Relaxed structures from a DFT study of a vacancy of Si next to interstitial H in SiO2 (P3221)

They can include metastable forms, forms that only their symmetry keeps from distorting, and reference structures, such as a clean host or a free molecule. Many lattices were held, and may come from another functional. Learned potentials proposed many of the starting structures, and made any amorphous part.

A supercell with the defect (1 H, 96 O and 47 Si atoms, charge -3), relaxed in r2SCAN:
144
Lattice="-12.2981 4.2602 0 -2.4596 -12.7805 0 7.3788 4.2602 10.8321" pbc="T T T"
Si -10.941 -1.917 0.007
Si -3.536 -6.311 0.056
O -11.982 2.411 0.46
O -7.033 2.455 0.528
O -4.507 -10.399 0.588
O -6.85 -6.145 0.605
O -2.054 -6.055 0.641
O -4.543 -1.756 0.616
O -9.484 -1.621 0.656
O -9.499 1.754 1.046
O -4.56 1.776 1.112
O -9.347 -6.664 1.196
O -11.886 -2.425 1.227
O -2.108 -2.448 1.223
O -7.013 -2.33 1.206
O -4.445 -6.748 1.328
Si -10.857 -6.008 1.301
O -2.159 -11.327 1.556
O -11.888 -7.207 1.67
Si -6.037 2.026 1.726
Si -10.93 2.159 1.663
Si -1.054 -6.456 1.845
Si -3.593 -2.257 1.824
Si -8.481 -2.087 1.83
Si -3.623 -10.783 1.888
Si -5.949 -6.553 1.873
O -4.132 -3.649 2.442
O -6.529 0.666 2.435
Si 1.534 0.865 2.443
O -8.916 -3.482 2.499
O -10.859 3.514 2.515
O -6.448 -7.922 2.555
O -1.563 -7.765 2.637
O 0.874 -3.346 2.559
O -1.921 0.774 2.621
O -10.916 -5.137 2.692
O -5.966 3.185 2.844
O -3.549 -9.499 2.875
O -0.995 -5.212 2.88
O -6.018 -5.371 2.983
O -3.604 -1.175 3.019
O -8.476 -0.957 2.98
Si -9.978 -4.148 3.518
Si -7.508 -8.531 3.623
Si -5.103 -4.203 3.618
Si -0.097 -4.087 3.604
Si -7.524 0.183 3.631
Si -2.631 -8.427 3.658
Si -2.772 0.006 3.737
O 1.291 1.423 3.938
O -8.427 -7.358 4.215
O -3.594 -7.267 4.244
O -10.905 -3.003 4.181
O -6.032 -3.02 4.197
O -8.396 1.388 4.193
O -1.106 -3.028 4.27
O -3.801 1.036 4.411
O -9.154 -4.888 4.697
O -4.209 -4.803 4.824
O 0.811 -4.771 4.753
O -6.625 -0.521 4.787
O -4.221 3.566 4.833
O -1.865 -9.101 4.912
O -1.774 -0.588 4.857
O -9.024 3.939 4.979
Si 1.167 2.202 5.335
Si -8.61 -6.252 5.368
Si 1.302 -6.177 5.368
Si -6.103 -1.919 5.397
Si -8.561 2.529 5.401
Si -3.704 -6.202 5.456
Si -1.21 -1.964 5.49
Si -3.728 2.197 5.542
O -4.639 -1.725 6.032
O -7.179 -5.98 6.072
O -2.255 -5.966 6.126
O -9.565 -1.729 6.064
O 0.239 -1.726 6.132
O -2.233 2.386 6.096
O 2.588 2.438 6.061
O -7.083 2.468 6.141
O 0.164 1.516 6.413
O -4.739 -6.78 6.549
O 0.242 -6.719 6.458
O -7.118 -2.465 6.527
O 2.751 -2.516 6.495
O -7.168 6.021 6.505
O -2.22 -2.568 6.582
O -4.669 1.749 6.756
Si 3.665 1.939 7.147
Si -6.184 -6.517 7.238
Si -1.174 -6.518 7.194
Si -8.558 -2.256 7.221
Si -3.684 -2.291 7.231
Si 1.339 -2.268 7.189
Si -1.235 1.765 7.244
Si -6.167 1.926 7.326
O -1.652 -7.933 7.784
O -9.082 -3.682 7.779
O -4.242 -3.708 7.754
O 0.806 -3.677 7.803
O -4.284 4.86 7.836
O -6.659 0.529 7.945
O 3.252 0.606 7.946
O -1.817 0.487 7.973
O -0.972 2.987 8.31
O 3.765 3.118 8.277
O -1.011 -5.465 8.407
O -6.072 -5.447 8.415
O 3.745 -5.439 8.408
O -3.588 -1.2 8.379
O 1.432 -1.218 8.426
O -6.082 3.024 8.524
Si 2.275 -8.563 8.937
Si -0.109 4.179 8.936
Si -0.064 -4.3 9.008
Si -5.184 -4.19 9.024
Si -5.154 4.224 9.049
Si -7.544 -0.131 9.147
Si 2.337 -0.066 9.084
Si -2.769 -0.191 9.371
O 1.372 -7.403 9.605
O -6.065 -3.085 9.649
O -1.051 5.314 9.593
O -0.992 -3.2 9.712
O -3.44 1.293 9.651
O -6.155 5.337 9.659
O 3.825 -3.193 9.762
O 1.395 1.062 9.76
O -4.102 -4.924 10.038
O 0.93 -4.897 10.141
H -6.334 -1.778 10.091
O -1.327 -0.634 10.086
O 0.888 3.625 10.089
O 5.628 3.587 10.126
O 3.284 -0.675 10.249
O -4.163 3.723 10.232
O -6.692 -0.798 10.3
Si -1.122 6.504 10.699
Si 1.398 -6.298 10.784
Si -0.961 -2.012 10.817
O -3.668 -0.883 10.815
Si 6.189 2.232 10.781
Si 1.363 2.274 10.821
